Relaxed structures: Au3Co on amorphous SiO2

The learned potential PET-MAD made the oxide and the electrode by melting and quenching. DFT then relaxed the atoms toward forces of 0.1 eV/Å.

A periodic stack of oxide and electrode (Au59Co19O68Si34), relaxed in r2SCAN:
180
Lattice="10.5 0 0 0 10.5 0 0 0 25.3302" pbc="T T T"
Si 6.496 9.954 0.039
Si 6.387 4.73 0.34
O 8.752 2.513 0.514
Si 3.641 5.86 0.461
O 2.788 4.511 0.818
O 5.154 5.569 0.899
Si 0.149 7.014 0.94
Si 3.83 0.164 0.965
O 0.43 5.425 1.05
O 9.033 7.186 0.978
O 5.178 9.725 0.96
O 7.776 9.886 1.009
O 0.713 2.748 1.273
O 3.192 7.151 1.301
O 2.549 9.738 1.281
O 7.567 4.902 1.443
Si 1.374 4.224 1.55
Si 9.726 2.266 1.78
Si 8.202 6.265 2.018
O 3.918 1.321 2.105
O 0.888 7.878 2.121
Si 2.447 8.344 2.071
O 9.595 0.71 2.32
Si 8.101 0.021 2.454
O 7.144 1.298 2.685
O 7.014 7.134 2.679
O 9.255 3.256 2.966
O 9.344 5.989 3.121
O 1.496 4.25 3.166
O 5.425 3.135 3.448
O 3.212 8.678 3.488
Si 4.245 1.952 3.575
O 7.757 9.452 3.648
Si 6.545 2.032 3.995
O 3.244 6.194 3.979
Si 7.117 7.991 4.044
O 2.869 2.338 4.331
O 5.297 1.042 4.502
Si 1.657 3.394 4.535
Si 3.948 7.615 4.469
Si 9.235 3.254 4.583
O 5.546 7.917 4.596
Si 9.472 6.214 4.705
O 7.817 2.469 4.931
O 0.24 2.676 4.954
O 0.533 6.647 5.013
O 8.253 7.288 5.024
Si 2.088 6.143 5.195
O 9.144 4.722 5.272
O 2.02 4.571 5.611
O 3.021 7.425 5.896
Au 8.665 0.822 7.606
Au 5.921 0.638 7.744
Au 5.772 8.495 7.736
Au 8.55 8.629 7.671
Au 6.387 5.906 7.787
Co 3.302 7.628 7.798
Au 3.721 5.088 7.924
Au 0.909 0.871 7.999
Au 3.427 2.351 7.953
Au 6.043 3.269 7.951
Au 3.386 10.15 7.984
Au 9.08 6.007 8.096
Au 0.823 8.71 8.107
Au 8.69 3.373 8.467
Au 0.905 3.487 8.531
Au 1.244 6.105 8.469
Co 9.478 10.002 9.683
Au 7.404 1.156 10.121
Co 10.076 1.667 10.148
Au 4.813 6.634 10.055
Au 7.681 7.456 10.075
Au 2.731 8.456 10.232
Au 4.441 3.797 10.288
Au 5.422 9.323 10.455
Au 2.223 2.061 10.615
Au 7.085 4.758 10.57
Co 0.958 10.28 10.569
Au 9.919 5.016 10.762
Au 10.401 7.771 10.758
Au 2.283 5.684 11.257
Au 4.979 1.308 11.356
Au 8.006 9.536 11.855
Au 8.474 2.758 12.016
Co 6.228 7.371 12.25
Co 4.739 5.463 12.395
Co 3.913 7.659 12.409
Co 5.915 3.383 12.506
Au 10.352 0.788 12.586
Au 0.916 3.55 12.591
Co 8.584 6.941 12.579
Co 3.637 3.314 12.697
Au 1.518 8.761 12.725
Au 2.884 0.626 12.93
Co 0.357 6.211 13.023
Co 6.941 5.4 13.111
Au 5.491 9.656 13.332
Co 9.177 4.762 13.456
Au 2.774 5.569 14.08
Au 9.596 9.095 14.145
Au 7.706 0.588 14.204
Co 7.293 7.961 14.236
Co 5.175 6.826 14.261
Au 5.029 1.745 14.369
Co 5.073 4.447 14.443
Au 7.351 3.278 14.689
Au 9.979 2.463 14.795
Co 9.206 6.598 14.769
Au 3.465 8.747 14.825
Au 2.413 2.861 14.916
Au 1.261 0.164 15.051
Co 0.36 4.941 15.056
Co 7.166 5.856 15.195
Au 1.083 7.46 15.201
Au 6.594 7.757 16.825
Au 3.949 6.841 16.948
Au 9.386 8.277 17.02
Au 7.367 10.456 16.96
Au 8.945 5.409 17.132
Au 10.109 0.525 17.198
Au 5.356 1.963 17.182
Au 6.027 4.721 17.163
Au 4.617 9.743 17.197
Au 2.611 1.251 17.281
Au 8.182 2.676 17.264
Au 0.514 3.299 17.289
Au 3.345 4.069 17.259
Au 1.827 8.993 17.387
Au 1.255 5.976 17.481
O 7.325 9.77 19.679
O 9.174 1.167 19.968
O 1.571 1.467 20.087
O 6.455 6.92 20.059
O 4.187 2.178 20.322
O 6.743 1.939 20.393
Si 7.722 0.655 20.52
Si 6.84 8.431 20.519
O 1.198 5.315 20.573
Si 0.055 1.522 20.73
O 5.618 4.393 20.747
Si 5.517 2.787 21.031
Si 2.844 1.754 21.099
O 10.391 3.04 21.346
Si 6.276 5.787 21.278
O 5.787 9.128 21.602
Si 1.121 4.056 21.677
O 7.984 8.237 21.709
O 0.158 0.338 21.805
Si 1.436 6.379 21.826
O 2.93 6.952 21.779
O 2.395 3.09 21.919
O 7.72 5.329 21.892
O 7.724 0.263 22.126
O 3.179 0.526 22.102
O 0.47 7.628 22.16
O 5.377 6.565 22.398
O 5.346 2.531 22.646
Si 7.117 9.314 22.605
O 1.16 5.148 22.909
Si 3.99 7.198 22.976
Si 0.088 0.132 23.381
O 7.735 2.547 23.428
Si 8.3 5.4 23.41
O 3.815 8.768 23.455
Si 3.078 10.229 23.509
O 8.987 6.807 23.649
Si 10.175 7.848 23.563
O 9.602 9.376 23.699
O 9.391 4.268 23.889
O 1.513 10.089 23.875
O 10.191 1.578 23.984
Si 6.243 2.301 23.973
O 6.784 8.938 24.133
O 3.594 6.252 24.231
Si 9.085 2.722 24.274
O 6.981 5.372 24.327
O 6.27 0.833 24.594
O 3.644 0.645 24.748
O 0.655 7.563 24.833
O 5.882 3.255 25.238

A periodic stack of oxide and electrode (Au59Co19O68Si34), relaxed in r2SCAN:
180
Lattice="10.5 0 0 0 10.5 0 0 0 27.2037" pbc="T T T"
O 5.231 4.846 0.224
Si 3.458 7.976 0.322
Si 5.104 3.289 0.639
O 6.622 2.73 0.746
O 9.298 3.43 0.686
Si 0.182 4.297 0.803
Si 5.816 6.189 0.914
O 7.135 9.435 1.006
O 1.509 3.41 1.093
O 4.576 7.187 1.186
O 2.731 9.013 1.311
Si 8.071 2.707 1.486
O 8.475 1.159 1.679
O 2.398 1.088 1.795
O 4.119 3.167 1.932
O 10.456 5.317 2.038
Si 2.564 2.668 2.069
O 6.675 5.767 2.223
Si 7.923 10.224 2.176
Si 2.491 10.115 2.45
O 9.154 9.281 2.593
O 7.805 3.443 2.912
O 1.148 9.728 3.235
Si 7.327 4.903 3.432
O 6.94 10.481 3.433
O 3.683 10.176 3.547
O 2.198 3.019 3.6
Si 10.244 5.81 3.56
O 0.108 7.365 3.64
Si 10.322 8.932 3.645
O 8.683 5.604 3.999
O 4.729 7.017 4.131
O 6.139 4.745 4.545
O 0.818 5.075 4.528
O 10.454 1.404 4.694
Si 2.029 4.056 4.823
Si 4.848 5.616 5.013
Si 6.68 10.38 5.024
O 3.464 4.781 5.097
O 9.843 9.371 5.134
Si 3.793 10.419 5.144
O 5.263 0.631 5.38
O 6.451 8.8 5.397
Si 5.086 7.918 5.482
Si 9.581 0.375 5.678
O 2.517 0.729 5.698
O 7.968 0.54 5.796
Si 1.129 1.561 5.874
O 3.885 8.948 5.851
O 1.564 3.109 6.073
O 5.181 6.526 6.376
O 0.088 0.794 6.94
Au 5.114 2.506 7.671
Au 7.326 4.099 8.102
Au 1.964 7.016 8.333
Au 2.9 4.16 8.55
Au 9.749 5.09 9.008
Au 7.31 6.695 9.035
Au 4.541 9.32 9.027
Au 3.079 1.304 9.177
Au 4.552 6.59 9.158
Au 9.873 7.924 9.244
Au 7.418 9.412 9.241
Au 9.912 0.216 9.698
Au 0.828 2.828 9.878
Au 5.256 3.99 9.932
Au 1.803 9.258 9.859
Au 5.836 1.129 10.01
Au 8.566 2.745 10.142
Au 1.567 5.539 10.507
Co 1.697 0.867 11.43
Au 8.685 6.198 11.403
Co 3.829 10.233 11.379
Co 3.864 2.138 11.566
Au 7.905 0.543 11.72
Au 3.508 7.487 11.677
Au 6.049 8.838 11.671
Au 5.986 5.947 11.768
Co 10.237 1.868 12.115
Co 10.401 9.974 12.136
Au 6.531 3.1 12.204
Au 3.57 4.68 12.158
Au 0.514 7.354 12.288
Au 0.068 4.43 12.464
Co 5.497 0.782 12.845
Co 2.046 9.36 12.764
Co 1.961 2.731 12.937
Au 8.442 8.503 13
Co 3.205 0.802 13.289
Co 4.317 9.309 13.61
Co 0.948 0.746 13.752
Co 4.358 2.73 13.791
Au 8.142 4.763 13.754
Au 8.995 0.741 14.228
Co 5.464 4.619 14.178
Au 5.894 7.254 14.157
Au 2.668 7.355 14.46
Au 0.158 8.825 14.729
Au 2.614 4.51 14.806
Au 6.706 9.799 14.839
Au 6.792 2.26 14.912
Au 0.026 3.014 14.877
Au 0.239 5.864 14.987
Co 2.527 9.971 15.03
Co 4.586 0.685 15.2
Co 2.483 1.878 15.189
Au 8.36 7.117 15.399
Co 4.388 8.851 15.961
Au 4.494 6.071 16.174
Au 7.064 4.745 16.277
Au 4.604 3.126 16.411
Au 0.475 0.623 16.61
Co 6.334 8.014 16.758
Au 8.257 0.593 16.901
Au 1.866 8.462 17.213
Co 5.67 10.324 17.164
Au 3.111 0.447 17.432
Au 9.615 8.64 17.414
Au 9.435 3.073 17.521
Au 1.798 5.729 17.483
Au 1.83 3.007 17.563
Au 9.487 5.802 17.655
Au 4.263 7.701 18.456
Au 6.894 6.368 18.696
Au 6.981 3.72 18.809
Au 4.238 4.99 18.751
Au 7.315 8.997 18.914
Au 4.41 2.334 19.038
Au 6.97 1.131 19.203
Au 4.668 10.125 19.545
O 0.021 7.285 19.976
O 0.847 1.872 20.563
O 0.366 4.647 20.782
O 1.598 9.637 20.896
Si 0.55 8.377 21.11
Si 10.36 6.13 21.178
Si 0.244 3.149 21.411
Si 1.494 0.681 21.504
O 9.676 9.057 21.65
O 9.197 2.825 21.672
O 8.863 6.013 21.816
O 2.84 1.411 22.1
O 0.833 7.094 22.15
O 6.641 2.669 22.31
O 3.702 6.726 22.395
O 6.505 7.163 22.521
O 8.29 0.472 22.588
Si 8.139 2.061 22.602
O 0.467 0.508 22.767
O 1.075 3.203 22.817
O 3.496 4.099 22.807
Si 9.621 10.111 22.865
Si 7.806 6.305 23.015
Si 2.613 2.745 23.056
Si 5.039 7.253 23.217
O 7.159 4.968 23.627
Si 3.439 5.549 23.553
Si 6.759 3.438 23.782
O 4.828 8.749 23.776
O 8.14 2.616 24.161
O 8.562 7.048 24.225
O 9.631 9.434 24.307
O 4.785 6.079 24.372
O 2.969 2.279 24.558
O 2.199 5.554 24.597
O 5.491 3.13 24.695
O 4.885 0.534 25.003
Si 9.529 8.021 25.071
Si 4.415 2.045 25.239
Si 5.085 9.455 25.207
O 0.477 7.373 25.265
O 6.606 9.17 25.663
Si 1.411 6.211 25.866
O 4.089 8.847 26.318
O 8.92 8.34 26.534
O 0.492 5.111 26.636
O 4.287 2.376 26.797
O 2.432 6.883 26.925
Si 7.362 8.488 26.918
O 6.816 6.985 27.139

A periodic stack of oxide and electrode (Au59Co19O68Si34), relaxed in r2SCAN:
180
Lattice="10.5 0 0 0 10.5 0 0 0 27.9489" pbc="T T T"
O 4.469 1.417 0.109
O 7.42 8.315 0.753
Si 8.796 7.462 0.868
O 2.37 0.203 1.095
Si 5.935 8.837 1.066
O 9.787 8.54 1.507
Si 5.03 1.265 1.614
O 5.803 10.349 1.73
O 9.006 6.108 1.765
O 5.423 7.67 2.037
O 5.654 2.704 2.15
O 0.189 0.256 2.26
O 1.157 5.936 2.338
O 3.356 4.305 2.415
Si 1.77 0.595 2.58
O 3.723 1.544 2.666
Si 9.732 9.581 2.718
Si 10.122 5.552 2.823
Si 4.27 3.1 2.998
O 10.077 3.942 3.011
Si 2.524 5.536 3.131
O 8.266 10.171 3.187
O 1.364 2.037 3.295
O 3.556 6.739 3.423
Si 5.079 7.272 3.536
O 2.335 9.982 3.648
Si 0.017 2.693 3.959
O 10.317 8.842 4.027
O 9.142 1.872 4.233
O 6.06 6.186 4.283
O 9.755 6.177 4.266
O 5.278 8.624 4.414
Si 8.172 0.604 4.54
O 4.481 3.379 4.55
O 2.007 5.107 4.579
O 6.623 1.02 4.92
Si 2.613 9.968 5.249
O 3.742 0.665 5.391
O 0.57 3.103 5.443
Si 10.203 9.252 5.586
O 8.909 10.249 5.74
Si 5.292 0.886 5.915
Si 1.455 4.379 5.891
Si 6.406 6.041 5.893
Si 9.609 6.31 5.865
Si 4.982 8.632 6.024
O 3.344 8.695 6.003
O 1.121 10.006 5.952
Si 4.449 3.629 6.157
O 8.019 5.936 6.181
O 9.909 7.842 6.343
O 5.541 4.788 6.459
O 0.311 5.387 6.544
O 2.89 3.946 6.623
O 5.737 7.344 6.632
O 5.593 9.983 6.693
O 5.109 2.259 6.774
Au 10.25 10.059 9.042
Au 7.61 9.877 9.063
Au 2.411 10.118 9.198
Au 8.809 1.951 9.348
Au 0.993 2.128 9.271
Au 1.05 7.61 9.33
Au 0.925 4.901 9.439
Au 6.118 2.153 9.628
Au 8.787 4.734 9.58
Au 3.605 4.832 9.576
Au 3.706 7.578 9.588
Au 8.93 7.466 9.752
Au 5.031 10.098 9.85
Au 6.213 4.889 9.982
Au 3.512 2.077 10.32
Au 6.306 7.597 10.251
Co 10.06 3.373 11.358
Co 7.721 2.924 11.496
Au 7.306 0.234 11.648
Co 1.176 1.758 11.809
Au 2.169 4.175 11.844
Au 0.073 9.706 11.768
Au 1.977 7.647 12.012
Au 3.04 10.191 11.956
Au 10.242 6.013 12.154
Au 4.414 6.348 12.189
Au 5.129 3.673 12.272
Co 5.101 1.126 12.616
Au 8.321 8.124 12.567
Au 5.462 8.953 12.89
Au 9.372 1.417 12.974
Co 2.971 2.059 13.18
Au 8.544 4.306 13.425
Co 6.937 2.157 13.588
Au 6.637 6.267 13.784
Au 1.254 0.306 14.04
Au 0.6 3.346 13.995
Au 2.134 5.776 14.062
Au 0.265 8.183 14.176
Co 4.017 0.207 14.376
Co 4.725 2.486 14.54
Au 7.559 10.237 14.49
Co 4.557 4.892 14.599
Au 4.056 7.589 14.889
Co 10.124 5.85 14.959
Co 6.629 3.833 15.108
Co 2.789 3.404 15.336
Au 8.238 7.689 15.578
Au 8.738 2.148 15.684
Co 6.186 1.588 15.929
Co 8.366 4.954 15.99
Au 2.477 9.563 16.132
Au 9.832 9.932 16.122
Co 1.036 4.68 16.247
Co 1.47 7.018 16.234
Au 5.473 9.622 16.215
Co 3.776 1.416 16.327
Au 1.032 1.734 16.339
Co 3.229 5.465 16.477
Au 5.956 6.106 16.532
Co 4.747 3.608 16.552
Au 9.727 6.561 17.616
Au 7.085 3.284 17.77
Au 9.958 3.535 17.808
Au 3.805 7.661 17.876
Au 7.091 8.338 18.129
Au 2.396 3.349 18.176
Au 7.305 0.565 18.347
Au 0.927 8.688 18.257
Au 10.089 0.637 18.622
Au 2.385 0.567 18.657
Au 1.733 5.956 18.693
Au 4.792 2.137 18.786
Au 4.591 5.056 18.802
Au 7.369 5.714 18.892
Au 4.852 9.929 18.955
Au 8.589 2.569 19.953
Au 9.881 5.086 20.022
O 8.694 8.7 20.561
O 1.137 8.014 21.222
O 6.681 7.155 21.41
Si 10.148 8.639 21.416
O 10.446 10.222 21.583
O 3.935 7.74 21.684
O 2.313 5.758 21.835
Si 7.849 8.193 21.895
O 4.875 5.277 22.045
Si 2.365 7.364 22.057
Si 5.256 6.866 22.161
O 0.598 2.064 22.483
O 9.319 7.832 22.623
O 2.889 3.394 22.673
Si 3.419 4.911 22.687
Si 0.108 0.589 22.907
O 7.086 9.137 23.001
Si 1.466 3.077 23.396
O 2.134 7.64 23.646
O 5.536 7.217 23.723
O 0.62 4.427 23.752
O 9.299 0.52 23.921
O 1.051 10.315 24.026
O 3.465 5.478 24.219
Si 6.399 8.452 24.326
O 1.778 2.361 24.802
Si 2.672 6.736 24.896
O 9.52 6.093 25.041
O 5.375 9.403 25.148
Si 10.28 10.341 25.087
Si 0.273 5.073 25.219
O 7.538 7.854 25.305
O 9.911 8.865 25.604
O 1.476 6.039 25.737
Si 9.045 7.482 25.762
O 3.51 7.676 25.898
O 10.49 0.982 26.233
Si 0.926 2.333 26.178
O 0.127 3.769 26.229
Si 4.26 9.055 26.294
O 3.177 10.255 26.522
O 2.035 2.125 27.328
O 9.152 7.066 27.312
Si 2.976 0.86 27.704
O 5.048 8.832 27.68
